Relaxed surfaces of Hf3Zr5N2 (Ibam)

Miller indices refer to the conventional cell with roughly a = 8.8 Å, b = 13.2 Å, c = 6.5 Å. A slab's termination, or an adsorbate's site, needn't be the most stable one. Unless it was free, the lattice is the bulk crystal's, which may come from another functional.

A (021) slab with OH added as an adsorbate (HHf24N16OZr40), relaxed in RPBE with the first 40 atoms held:
82
Lattice="8.8592 0 0 0 18.652 0 0 0 22.1536" pbc="T T F"
N 4.392 5.934 6.138
N 0.037 15.26 6.138
N 0.038 1.099 6.211
N 4.391 10.425 6.211
Hf 2.195 1.133 6.412
Zr 6.674 1.127 6.376
Zr 4.421 3.631 6.375
Hf 2.252 5.846 6.432
Zr 6.594 5.852 6.388
Hf 2.234 10.458 6.412
Zr 6.615 10.453 6.376
Zr 0.008 12.957 6.375
Hf 2.178 15.172 6.432
Zr 6.694 15.178 6.388
Zr 0.013 3.388 6.497
Zr 0.01 8.122 6.493
Hf 4.411 8.163 6.542
Zr 4.417 12.714 6.497
Zr 4.42 17.448 6.493
Hf 0.019 17.489 6.542
Hf 6.593 3.457 8.547
Hf 6.696 12.783 8.547
Zr 4.432 1.153 8.579
Zr 2.272 3.464 8.574
Zr 4.438 5.837 8.626
Zr 2.168 8.161 8.596
Hf 6.687 8.165 8.578
Zr 8.857 10.479 8.579
Zr 2.158 12.79 8.574
Zr 8.851 15.163 8.626
Zr 2.261 17.487 8.596
Hf 6.602 17.491 8.578
Hf 8.857 1.146 8.712
N 8.836 3.42 8.736
Zr 8.852 5.708 8.684
N 4.452 8.157 8.731
Hf 4.432 10.472 8.712
N 4.453 12.746 8.736
Zr 4.437 15.034 8.684
N 8.837 17.483 8.731
N 0.022 1.182 10.949
Hf 0.003 3.448 10.937
N 0.021 5.765 10.915
N 4.409 10.5 10.916
Hf 4.426 12.771 10.94
N 4.429 15.092 10.926
Zr 4.408 3.441 11.043
Zr 6.599 5.771 11.038
Zr 0.009 8.091 11.023
Zr 4.42 8.211 10.967
Zr 6.707 15.047 11.038
Zr 4.449 17.409 11.028
Zr 8.818 17.542 10.98
Hf 2.26 1.118 11.096
Zr 6.587 1.139 11.107
Hf 2.253 5.766 11.065
Hf 2.166 10.453 11.104
Zr 6.704 10.454 11.071
Zr 0.022 12.743 11.06
Hf 2.187 15.085 11.064
Zr 4.43 5.799 13.143
Hf 8.84 5.758 13.1
Hf 4.475 15.071 13.107
Zr 8.843 15.098 13.127
Zr 4.415 0.978 13.247
Zr 8.775 1.205 13.226
Hf 6.635 3.505 13.199
Hf 6.68 8.068 13.22
Zr 4.445 10.526 13.154
Hf 6.635 12.77 13.233
Zr 2.307 17.37 13.225
Zr 2.184 3.468 13.271
Zr 2.163 8.065 13.264
Zr 8.852 10.287 13.273
Zr 2.25 12.795 13.27
N 8.812 3.493 13.407
N 4.472 12.813 13.437
Hf 6.643 17.495 13.397
N 8.82 7.986 13.512
N 4.496 17.294 13.495
O 7.742 0.027 14.849
H 8.314 18.192 15.47

A (021) slab with OH added as an adsorbate (HHf24N16OZr40), relaxed in RPBE with the first 40 atoms held:
82
Lattice="8.8592 0 0 0 18.652 0 0 0 22.1536" pbc="T T F"
N 4.392 5.934 6.138
N 0.037 15.26 6.138
N 0.038 1.099 6.211
N 4.391 10.425 6.211
Hf 2.195 1.133 6.412
Zr 6.674 1.127 6.376
Zr 4.421 3.631 6.375
Hf 2.252 5.846 6.432
Zr 6.594 5.852 6.388
Hf 2.234 10.458 6.412
Zr 6.615 10.453 6.376
Zr 0.008 12.957 6.375
Hf 2.178 15.172 6.432
Zr 6.694 15.178 6.388
Zr 0.013 3.388 6.497
Zr 0.01 8.122 6.493
Hf 4.411 8.163 6.542
Zr 4.417 12.714 6.497
Zr 4.42 17.448 6.493
Hf 0.019 17.489 6.542
Hf 6.593 3.457 8.547
Hf 6.696 12.783 8.547
Zr 4.432 1.153 8.579
Zr 2.272 3.464 8.574
Zr 4.438 5.837 8.626
Zr 2.168 8.161 8.596
Hf 6.687 8.165 8.578
Zr 8.857 10.479 8.579
Zr 2.158 12.79 8.574
Zr 8.851 15.163 8.626
Zr 2.261 17.487 8.596
Hf 6.602 17.491 8.578
Hf 8.857 1.146 8.712
N 8.836 3.42 8.736
Zr 8.852 5.708 8.684
N 4.452 8.157 8.731
Hf 4.432 10.472 8.712
N 4.453 12.746 8.736
Zr 4.437 15.034 8.684
N 8.837 17.483 8.731
N 0.014 1.175 10.92
Hf 0.02 3.441 10.944
N 0.039 5.751 10.93
N 4.404 10.499 10.915
Hf 4.429 12.768 10.94
N 4.408 15.084 10.92
Zr 6.607 5.746 11.046
Hf 2.267 5.779 11.049
Zr 0.002 8.081 11.02
Zr 4.429 8.215 10.962
Zr 4.431 17.412 11.047
Zr 8.839 17.55 10.964
Zr 6.561 1.147 11.119
Zr 4.367 3.436 11.086
Hf 2.158 10.458 11.101
Zr 6.703 10.456 11.074
Zr -0.001 12.758 11.068
Hf 2.174 15.071 11.056
Zr 6.685 15.073 11.057
Hf 2.267 1.118 11.17
Hf 0.001 5.763 13.109
Zr 4.412 5.811 13.127
Hf 4.439 15.072 13.111
Zr 8.846 15.107 13.145
Zr 8.81 1.188 13.154
Hf 6.692 3.487 13.218
Hf 6.68 8.066 13.216
Zr 4.443 10.528 13.151
Hf 6.621 12.779 13.239
Zr 2.219 17.337 13.23
Hf 6.606 17.386 13.228
Zr 2.162 8.082 13.262
Zr 8.846 10.293 13.273
Zr 2.238 12.791 13.272
Zr 2.191 3.357 13.438
N 8.837 3.508 13.437
N 4.462 12.812 13.438
Zr 4.338 0.892 13.474
N 8.818 7.99 13.509
N 4.453 17.287 13.528
O 3.315 2.219 14.943
H 3.861 2.712 15.579

A (021) slab with O added as an adsorbate (Hf24N16OZr40), relaxed in RPBE with the first 40 atoms held:
81
Lattice="8.8592 0 0 0 18.652 0 0 0 22.1536" pbc="T T F"
N 4.392 5.934 6.138
N 0.037 15.26 6.138
N 0.038 1.099 6.211
N 4.391 10.425 6.211
Hf 2.195 1.133 6.412
Zr 6.674 1.127 6.376
Zr 4.421 3.631 6.375
Hf 2.252 5.846 6.432
Zr 6.594 5.852 6.388
Hf 2.234 10.458 6.412
Zr 6.615 10.453 6.376
Zr 0.008 12.957 6.375
Hf 2.178 15.172 6.432
Zr 6.694 15.178 6.388
Zr 0.013 3.388 6.497
Zr 0.01 8.122 6.493
Hf 4.411 8.163 6.542
Zr 4.417 12.714 6.497
Zr 4.42 17.448 6.493
Hf 0.019 17.489 6.542
Hf 6.593 3.457 8.547
Hf 6.696 12.783 8.547
Zr 4.432 1.153 8.579
Zr 2.272 3.464 8.574
Zr 4.438 5.837 8.626
Zr 2.168 8.161 8.596
Hf 6.687 8.165 8.578
Zr 8.857 10.479 8.579
Zr 2.158 12.79 8.574
Zr 8.851 15.163 8.626
Zr 2.261 17.487 8.596
Hf 6.602 17.491 8.578
Hf 8.857 1.146 8.712
N 8.836 3.42 8.736
Zr 8.852 5.708 8.684
N 4.452 8.157 8.731
Hf 4.432 10.472 8.712
N 4.453 12.746 8.736
Zr 4.437 15.034 8.684
N 8.837 17.483 8.731
N 0.023 1.18 10.918
Hf 0.002 3.454 10.94
N 0.023 5.765 10.917
Zr 4.42 8.205 10.944
N 4.407 10.493 10.922
Hf 4.429 12.769 10.942
N 4.407 15.084 10.924
Zr 6.6 5.76 11.038
Zr 0.008 8.09 10.989
Zr 6.721 10.464 11.038
Zr 4.421 17.408 11.027
Zr 0.007 17.541 10.971
Hf 2.267 1.138 11.11
Zr 6.586 1.129 11.086
Zr 4.427 3.429 11.055
Hf 2.258 5.754 11.057
Hf 2.147 10.474 11.066
Zr 0.001 12.779 11.067
Hf 2.172 15.078 11.079
Zr 6.69 15.082 11.063
Hf 8.845 5.782 13.101
Zr 4.442 10.472 13.137
Hf 4.448 15.066 13.112
Zr 8.846 1.221 13.155
Hf 6.655 3.497 13.224
Zr 4.437 5.888 13.176
Hf 6.678 8.102 13.204
Hf 6.619 12.753 13.24
Zr 8.849 15.11 13.165
Hf 6.605 17.397 13.227
Zr 4.437 0.969 13.278
Zr 2.196 3.497 13.259
Zr 2.18 8.097 13.25
Zr 8.855 10.289 13.26
Zr 2.249 12.76 13.275
Zr 2.267 17.391 13.268
N 8.82 3.51 13.434
N 4.466 12.78 13.424
N 8.832 7.999 13.508
O 4.468 8.205 13.531
N 4.466 17.302 13.512

A (021) slab with Hf3Zr5 beyond the crystal's formula (Hf30N18Zr50), relaxed in r2SCAN:
98
Lattice="8.7073 0 0 0 18.5754 0 0 0 24.4589" pbc="T T F"
N 4.396 8.19 7.407
N 8.667 3.417 7.52
N 4.391 12.64 7.487
Zr 4.367 5.891 7.646
Zr 2.206 8.103 7.632
Zr 2.194 12.661 7.608
Hf 6.512 12.669 7.647
Zr 4.369 1.099 7.723
Zr 2.179 3.457 7.659
Hf 6.526 3.467 7.699
Hf 6.516 8.092 7.677
Zr 8.692 10.335 7.718
Zr 8.689 15.029 7.683
Zr 2.205 17.375 7.661
Hf 6.495 17.369 7.719
Hf 8.689 1.227 7.798
Zr 8.696 5.692 7.785
Hf 4.374 10.397 7.787
Zr 4.366 14.94 7.768
Hf 2.227 1.118 9.808
Zr 6.474 1.106 9.828
Zr 4.354 3.421 9.832
Hf 2.232 5.741 9.841
Zr 4.342 8.116 9.849
Hf 2.112 10.39 9.822
Zr 6.605 10.385 9.847
Zr 0 12.699 9.795
Hf 2.111 15.019 9.793
Zr 6.6 15.027 9.817
Zr 0.012 17.427 9.783
N 0.022 1.173 9.94
Zr 6.469 5.748 9.866
N 4.332 10.419 9.921
Hf 4.346 12.703 9.916
Zr 4.335 17.259 9.906
Hf 0.006 3.456 9.954
N 0.026 5.702 10.022
Zr 0.014 7.99 9.955
N 4.326 14.957 9.987
Zr 0.017 1.178 12.147
Zr 4.339 10.457 12.141
Zr 2.246 3.415 12.234
Hf 6.474 3.401 12.244
N 8.677 3.474 12.22
Hf 6.464 8.037 12.246
Zr 2.102 12.677 12.202
N 4.384 12.748 12.173
Hf 6.597 12.672 12.213
Hf 4.342 14.983 12.207
Zr 8.705 14.991 12.181
N 4.384 17.235 12.239
Zr 2.108 17.294 12.224
Hf 6.587 17.308 12.215
Zr 4.336 0.956 12.312
Hf 0.012 5.726 12.252
Zr 4.356 5.718 12.278
Zr 2.252 8.032 12.257
N 8.677 7.96 12.286
Zr 0.015 10.252 12.318
N 4.327 15.006 14.436
N 4.332 0.961 14.519
N 0.028 5.752 14.472
Hf 0.007 8.006 14.543
N 0.022 10.29 14.538
Zr 4.34 12.719 14.504
Hf 4.348 17.252 14.505
Zr 6.587 1.028 14.631
Zr 0.018 3.45 14.553
Zr 6.461 5.682 14.642
Hf 2.242 10.319 14.637
Zr 6.456 10.324 14.612
Zr 0.012 12.593 14.61
Hf 2.122 14.968 14.617
Zr 6.592 14.96 14.592
Zr -0.001 17.288 14.627
Hf 2.126 1.016 14.651
Zr 4.342 3.282 14.676
Hf 2.242 5.69 14.665
Zr 4.353 8.01 14.664
Hf 4.372 0.906 16.661
Zr 8.692 1.034 16.736
Hf 6.566 3.34 16.74
Zr 8.695 5.769 16.691
Hf 8.687 10.312 16.672
Zr 4.369 10.373 16.741
Zr 4.365 15.017 16.674
Zr 2.148 3.333 16.798
Zr 4.372 5.68 16.776
Hf 6.549 8.04 16.812
Zr 2.148 12.606 16.827
Hf 6.545 12.617 16.782
Zr 8.694 14.818 16.812
Hf 6.535 17.242 16.76
Zr 2.174 17.252 16.8
Zr 2.16 8.048 16.851
N 4.394 17.292 16.939
N 8.67 8.069 16.972
N 8.665 12.519 17.052

A (021) slab with Hf6Zr10 beyond the crystal's formula (Hf30N16Zr50), relaxed in r2SCAN:
96
Lattice="8.7073 0 0 0 18.5754 0 0 0 24.4589" pbc="T T F"
N 8.668 3.388 7.505
N 4.393 12.676 7.505
Zr 2.173 3.417 7.632
Zr 2.181 12.704 7.632
Zr 4.367 1.068 7.719
Hf 6.534 3.423 7.672
Zr 4.37 5.753 7.698
Zr 2.143 8.08 7.665
Hf 6.57 8.073 7.721
Zr 8.693 10.356 7.719
Hf 6.526 12.711 7.672
Zr 8.691 15.04 7.698
Zr 2.211 17.368 7.665
Hf 6.491 17.361 7.721
Hf 8.691 1.2 7.791
Zr 8.695 5.668 7.783
Hf 4.37 10.487 7.791
Zr 4.366 14.956 7.783
Hf 2.228 1.107 9.807
Zr 6.473 1.094 9.824
Zr 4.355 3.416 9.816
Hf 2.243 5.741 9.82
Zr 6.46 5.751 9.842
Zr 4.342 8.137 9.795
Hf 2.125 10.394 9.807
Zr 6.588 10.382 9.824
Zr 8.706 12.704 9.816
Hf 2.11 15.029 9.82
Zr 6.601 15.039 9.842
Zr 0.012 17.425 9.795
N 0.022 1.164 9.933
Hf 0.008 3.441 9.94
Zr 0.018 7.975 9.925
N 4.331 10.452 9.933
Hf 4.346 12.728 9.94
Zr 4.335 17.263 9.925
N 0.027 5.685 10.009
N 4.327 14.973 10.009
Zr 0.014 1.178 12.141
Zr 4.34 10.465 12.141
Zr 2.254 3.4 12.226
Hf 6.464 3.389 12.232
N 8.676 3.471 12.2
Hf 0.013 5.711 12.229
Zr 4.36 5.711 12.229
Zr 2.254 8.021 12.233
Hf 6.464 8.032 12.226
Zr 2.1 12.688 12.226
Hf 6.597 12.677 12.232
N 4.385 12.758 12.2
Hf 4.34 14.998 12.229
Zr 8.701 14.998 12.229
Zr 2.1 17.309 12.233
Hf 6.597 17.32 12.226
Zr 4.34 0.956 12.318
N 8.676 7.95 12.259
Zr 0.014 10.244 12.318
N 4.385 17.238 12.259
N 0.027 5.736 14.449
N 4.327 15.024 14.449
N 4.331 0.969 14.525
Zr 0.018 3.446 14.534
Hf 0.008 7.98 14.519
N 0.022 10.257 14.525
Zr 4.335 12.733 14.534
Hf 4.346 17.268 14.519
Zr 6.588 1.039 14.635
Hf 2.243 5.68 14.639
Zr 6.46 5.67 14.617
Zr 4.355 8.005 14.643
Zr 6.473 10.327 14.635
Hf 2.11 14.968 14.639
Zr 6.601 14.957 14.617
Zr 8.706 17.293 14.643
Hf 2.125 1.027 14.652
Zr 4.342 3.284 14.663
Hf 2.228 10.315 14.652
Zr 0.012 12.572 14.663
Hf 4.37 0.934 16.668
Zr 8.693 1.066 16.74
Hf 6.57 3.348 16.738
Zr 8.695 5.753 16.675
Hf 8.691 10.222 16.668
Zr 4.367 10.353 16.74
Hf 6.491 12.636 16.738
Zr 4.366 15.041 16.675
Zr 2.143 3.341 16.794
Zr 4.37 5.669 16.761
Zr 2.173 8.004 16.827
Hf 6.534 7.998 16.787
Zr 2.211 12.629 16.794
Zr 8.691 14.956 16.761
Zr 2.181 17.292 16.827
Hf 6.526 17.285 16.787
N 8.668 8.033 16.954
N 4.393 17.321 16.954

A (021) slab with Hf6Zr10 beyond the crystal's formula (Hf30N16Zr50), relaxed in r2SCAN:
96
Lattice="8.7073 0 0 0 18.5754 0 0 0 24.4589" pbc="T T F"
N 4.394 8.163 7.393
N 8.666 3.419 7.518
N 4.387 12.637 7.477
Zr 4.367 5.893 7.615
Zr 4.368 1.095 7.724
Zr 2.176 3.457 7.654
Hf 6.528 3.465 7.695
Zr 2.22 8.114 7.656
Hf 6.501 8.103 7.7
Zr 2.218 12.629 7.668
Hf 6.487 12.638 7.699
Zr 8.685 15.01 7.679
Zr 2.205 17.371 7.664
Hf 6.492 17.365 7.724
Hf 8.687 1.227 7.799
Zr 8.694 5.696 7.796
Zr 8.693 10.335 7.765
Hf 4.367 10.384 7.783
Zr 4.364 14.924 7.771
Hf 2.227 1.114 9.806
Zr 6.473 1.103 9.827
Zr 4.352 3.427 9.813
Hf 2.242 5.741 9.831
Zr 4.343 8.076 9.848
Zr 8.704 12.693 9.822
Hf 2.103 15.017 9.791
Zr 6.602 15.025 9.819
Zr 0.009 17.424 9.782
N 0.022 1.174 9.939
Zr 6.458 5.745 9.862
Hf 2.139 10.369 9.857
Zr 6.569 10.365 9.868
Hf 4.338 12.732 9.923
Zr 4.332 17.256 9.913
Hf 0.006 3.458 9.955
N 0.026 5.703 10.023
Zr 0.01 7.981 9.977
N 4.324 14.956 10.006
Zr 0.017 1.176 12.144
Zr 0.006 14.997 12.149
Zr 2.249 3.409 12.233
Hf 6.471 3.398 12.242
N 8.677 3.472 12.22
Hf 0.017 5.722 12.24
Zr 4.354 10.436 12.191
Zr 2.1 12.606 12.203
Hf 6.601 12.642 12.207
N 4.384 12.745 12.184
Hf 4.337 14.987 12.219
N 4.384 17.237 12.239
Zr 2.105 17.3 12.226
Hf 6.59 17.31 12.217
Zr 4.336 0.957 12.315
Zr 4.347 5.712 12.309
N 8.677 7.964 12.275
Zr 2.253 8.103 12.256
Hf 6.46 8.067 12.252
Zr 0 10.273 12.267
N 4.327 15.006 14.436
N 4.332 0.96 14.52
Zr 0.021 3.453 14.546
N 0.03 5.753 14.453
Hf 0.015 7.977 14.536
Zr 4.343 12.728 14.482
Hf 4.348 17.251 14.504
Zr 6.588 1.03 14.631
Zr 6.459 5.683 14.64
Zr 4.356 8.015 14.637
Hf 2.215 10.34 14.602
Zr 6.492 10.344 14.591
Zr 0.01 12.633 14.611
Hf 2.111 14.968 14.628
Zr 6.603 14.964 14.597
Zr 0.002 17.282 14.645
Hf 2.127 1.02 14.653
Zr 4.344 3.285 14.677
Hf 2.251 5.692 14.668
Hf 4.373 0.907 16.66
Zr 8.693 1.039 16.735
Hf 6.569 3.344 16.735
Zr 8.697 5.785 16.688
Hf 8.694 10.325 16.675
Zr 4.367 10.374 16.694
Zr 4.367 15.012 16.663
Zr 2.149 3.338 16.795
Zr 4.376 5.699 16.78
Zr 2.135 8.079 16.791
Hf 6.574 8.071 16.76
Zr 2.133 12.595 16.803
Hf 6.56 12.605 16.759
Zr 8.694 14.816 16.844
Hf 6.533 17.244 16.764
Zr 2.177 17.252 16.805
N 4.394 17.29 16.941
N 8.673 8.071 16.982
N 8.667 12.546 17.066

A (021) slab with Hf9Zr15 beyond the crystal's formula (Hf30N14Zr50), relaxed in r2SCAN:
94
Lattice="8.7073 0 0 0 18.5754 0 0 0 24.4589" pbc="T T F"
N 8.671 3.381 7.506
Zr 2.176 3.408 7.628
Zr 2.226 12.701 7.637
Zr 4.366 1.069 7.727
Hf 6.537 3.414 7.663
Zr 4.367 5.738 7.693
Zr 2.169 8.074 7.672
Hf 6.549 8.067 7.724
Zr 8.7 10.325 7.67
Hf 6.486 12.704 7.691
Zr 8.693 15.053 7.668
Zr 2.225 17.355 7.681
Hf 6.484 17.354 7.732
Hf 8.695 1.192 7.791
Zr 8.698 5.666 7.771
Hf 4.37 10.43 7.807
Zr 4.371 14.999 7.791
Zr 0.012 12.702 9.739
Hf 2.231 1.099 9.815
Zr 6.474 1.089 9.827
Zr 4.358 3.416 9.814
Hf 2.24 5.737 9.816
Zr 6.464 5.746 9.831
Zr 4.345 8.123 9.815
Hf 2.138 10.411 9.785
Zr 6.575 10.411 9.793
Hf 2.129 14.996 9.805
Zr 6.587 14.994 9.823
Zr 0.011 17.411 9.792
N 0.024 1.159 9.93
Hf 0.008 3.436 9.939
Zr 0.017 7.983 9.897
Hf 4.347 12.722 9.95
N 0.027 5.681 9.995
N 4.333 10.43 9.961
N 4.331 14.977 10.036
Zr 4.34 17.247 9.952
Zr 0.013 1.175 12.138
Zr 4.343 10.453 12.149
Zr 2.255 3.401 12.224
Hf 6.461 3.387 12.231
N 8.674 3.475 12.19
Hf 0.008 5.722 12.215
Zr 4.36 5.718 12.225
Zr 2.255 8.016 12.239
Hf 6.458 8.026 12.232
N 8.67 7.968 12.234
Zr 2.098 12.693 12.22
N 4.39 12.741 12.225
Hf 6.603 12.683 12.227
Hf 4.345 14.987 12.244
Zr 8.701 14.99 12.234
Zr 2.099 17.308 12.235
Hf 6.6 17.322 12.227
Zr 4.341 0.959 12.321
Zr 0.01 10.256 12.31
N 4.386 17.234 12.269
N 0.022 5.731 14.423
N 4.33 0.975 14.529
Zr 0.014 3.462 14.507
Hf 0.007 7.987 14.509
N 0.02 10.279 14.498
N 4.327 15.027 14.464
Hf 4.346 17.273 14.52
Hf 2.123 1.034 14.644
Zr 6.587 1.044 14.632
Zr 6.474 5.715 14.636
Zr 0.009 12.585 14.644
Zr 4.337 12.726 14.562
Hf 2.114 14.972 14.643
Zr 6.597 14.963 14.628
Zr 8.703 17.293 14.645
Zr 4.343 3.298 14.667
Hf 2.225 5.713 14.654
Zr 4.341 8.007 14.72
Hf 2.216 10.297 14.674
Zr 6.486 10.298 14.666
Hf 4.366 0.942 16.668
Zr 8.695 1.064 16.732
Hf 6.577 3.355 16.727
Zr 8.69 5.709 16.667
Hf 8.691 10.279 16.652
Hf 6.512 12.642 16.735
Zr 4.363 15.043 16.688
Zr 2.128 3.353 16.778
Zr 4.368 5.655 16.791
Zr 2.127 8.008 16.822
Hf 6.575 8.005 16.768
Zr 4.361 10.384 16.789
Zr 2.184 12.635 16.787
Zr 8.694 14.971 16.766
Zr 2.178 17.3 16.831
Hf 6.524 17.295 16.796
N 4.39 17.328 16.953

A (021) slab with Hf9Zr15 beyond the crystal's formula (Hf30N14Zr50), relaxed in r2SCAN:
94
Lattice="8.7073 0 0 0 18.5754 0 0 0 24.4589" pbc="T T F"
N 8.667 3.393 7.507
N 4.391 12.684 7.484
Zr 2.169 3.413 7.631
Zr 4.366 1.065 7.722
Hf 6.536 3.42 7.669
Zr 4.366 5.753 7.675
Zr 2.165 8.116 7.714
Zr 2.203 12.68 7.679
Hf 6.505 12.688 7.713
Zr 8.688 15.025 7.694
Zr 2.208 17.365 7.67
Hf 6.49 17.358 7.725
Hf 8.69 1.199 7.794
Zr 8.694 5.68 7.787
Hf 6.548 8.1 7.756
Zr 8.696 10.362 7.757
Hf 4.365 10.5 7.799
Zr 4.364 14.946 7.784
Hf 2.227 1.102 9.807
Zr 6.473 1.09 9.824
Zr 4.353 3.419 9.802
Hf 2.245 5.736 9.812
Zr 6.456 5.745 9.836
Zr 4.345 8.054 9.807
Hf 2.158 10.378 9.839
Zr 6.551 10.365 9.842
Zr 8.705 12.69 9.838
Hf 2.103 15.027 9.816
Zr 6.605 15.037 9.84
Zr 0.009 17.42 9.794
N 0.022 1.164 9.934
Hf 0.007 3.443 9.941
Hf 4.34 12.749 9.941
Zr 4.334 17.262 9.93
N 0.025 5.687 10.011
Zr 0.011 7.968 9.957
N 4.325 14.968 10.025
Zr 0.014 1.178 12.14
Zr 2.253 3.394 12.225
Hf 6.463 3.387 12.231
N 8.675 3.47 12.201
Hf 0.016 5.709 12.222
Zr 2.249 8.103 12.228
Hf 6.462 8.065 12.228
Zr 4.357 10.44 12.199
Zr 2.105 12.606 12.23
Hf 6.599 12.644 12.231
N 4.388 12.754 12.2
Zr 0.005 15.001 12.197
Hf 4.337 15 12.237
Zr 2.101 17.315 12.234
Hf 6.598 17.322 12.228
Zr 4.34 0.955 12.319
Zr 4.348 5.708 12.261
N 8.673 7.955 12.258
Zr 8.704 10.269 12.26
N 4.386 17.239 12.258
N 0.029 5.74 14.434
N 4.328 15.022 14.447
N 4.332 0.969 14.524
Zr 0.019 3.447 14.529
Hf 0.014 7.96 14.518
Zr 4.342 12.741 14.502
Hf 4.347 17.266 14.518
Zr 6.587 1.043 14.635
Hf 2.25 5.682 14.643
Zr 6.456 5.672 14.619
Zr 4.356 8.018 14.621
Hf 2.195 10.331 14.62
Zr 6.51 10.344 14.617
Hf 2.109 14.973 14.647
Zr 6.605 14.964 14.623
Hf 2.127 1.032 14.652
Zr 4.345 3.289 14.665
Zr 0.008 12.655 14.652
Zr 0 17.29 14.657
Hf 4.371 0.934 16.664
Zr 8.695 1.068 16.737
Hf 6.571 3.35 16.734
Zr 8.697 5.763 16.675
Hf 6.556 8.021 16.746
Hf 8.695 10.209 16.66
Zr 4.365 10.346 16.701
Zr 2.188 12.593 16.745
Hf 6.513 12.608 16.703
Zr 4.367 15.029 16.672
Zr 2.146 3.344 16.789
Zr 4.372 5.684 16.764
Zr 2.15 8.028 16.78
Zr 8.695 14.956 16.784
Zr 2.185 17.296 16.828
Hf 6.525 17.289 16.79
N 8.67 8.025 16.975
N 4.394 17.316 16.952

A (021) slab with Hf12Zr20 beyond the crystal's formula (Hf30N12Zr50), relaxed in r2SCAN:
92
Lattice="8.7073 0 0 0 18.5754 0 0 0 24.4589" pbc="T T F"
Zr 2.129 3.402 7.638
Zr 2.224 12.69 7.638
Zr 4.359 1.04 7.683
Hf 6.575 3.404 7.688
Zr 4.365 5.751 7.66
Zr 2.151 8.065 7.687
Hf 6.56 8.062 7.734
Zr 8.702 10.328 7.683
Hf 6.485 12.692 7.688
Zr 8.696 15.038 7.66
Hf 6.501 17.35 7.734
Zr 2.203 17.353 7.687
Hf 8.697 1.132 7.811
Zr 8.693 5.707 7.781
Hf 4.364 10.42 7.811
Zr 4.368 14.994 7.781
Zr 4.343 3.415 9.742
Zr 0.011 12.703 9.742
Hf 2.219 1.114 9.798
Zr 6.486 1.117 9.798
Hf 2.222 5.708 9.799
Zr 6.476 5.704 9.809
Zr 4.346 8.107 9.813
Hf 2.135 10.402 9.798
Zr 6.575 10.405 9.798
Hf 2.132 14.996 9.799
Zr 6.585 14.991 9.809
Zr 0.008 17.395 9.813
Hf 0.007 3.431 9.948
Zr 0.012 7.968 9.925
Hf 4.347 12.718 9.948
Zr 4.341 17.255 9.925
N 0.022 1.135 9.96
N 0.022 5.689 10.022
N 4.332 10.423 9.96
N 4.331 14.977 10.022
Zr 0.007 1.163 12.148
Zr 4.347 10.451 12.148
Zr 2.257 3.407 12.217
Hf 6.454 3.395 12.222
N 8.669 3.459 12.213
Hf 0.003 5.711 12.229
Zr 4.361 5.711 12.229
Zr 2.257 8.015 12.242
Hf 6.454 8.027 12.237
N 8.669 7.962 12.246
Zr 2.097 12.694 12.217
N 4.392 12.747 12.213
Hf 6.607 12.682 12.222
Hf 4.351 14.998 12.229
Zr 8.699 14.998 12.229
N 4.392 17.249 12.246
Zr 2.097 17.302 12.242
Hf 6.607 17.314 12.237
Zr 4.347 0.97 12.311
Zr 0.007 10.258 12.311
N 0.022 5.732 14.437
N 4.331 15.02 14.437
N 4.332 0.998 14.499
Zr 0.012 3.453 14.534
Hf 0.007 7.99 14.511
N 0.022 10.286 14.499
Zr 4.341 12.741 14.534
Hf 4.347 17.278 14.511
Zr 4.346 3.314 14.646
Zr 6.476 5.717 14.65
Zr 0.008 12.602 14.646
Zr 6.585 15.005 14.65
Hf 2.135 1.02 14.661
Zr 6.575 1.016 14.661
Hf 2.222 5.713 14.66
Zr 4.343 8.006 14.717
Hf 2.219 10.307 14.661
Zr 6.486 10.304 14.661
Hf 2.132 15.001 14.66
Zr 0.011 17.294 14.717
Hf 4.364 1.001 16.648
Hf 8.697 10.289 16.648
Hf 6.56 3.359 16.725
Zr 8.693 5.714 16.677
Hf 6.501 12.647 16.725
Zr 4.368 15.002 16.677
Zr 8.702 1.093 16.776
Zr 2.151 3.356 16.772
Zr 4.365 5.671 16.799
Zr 2.129 8.019 16.821
Hf 6.575 8.017 16.771
Zr 4.359 10.381 16.776
Zr 2.203 12.644 16.772
Zr 8.696 14.958 16.799
Zr 2.224 17.306 16.821
Hf 6.485 17.305 16.771
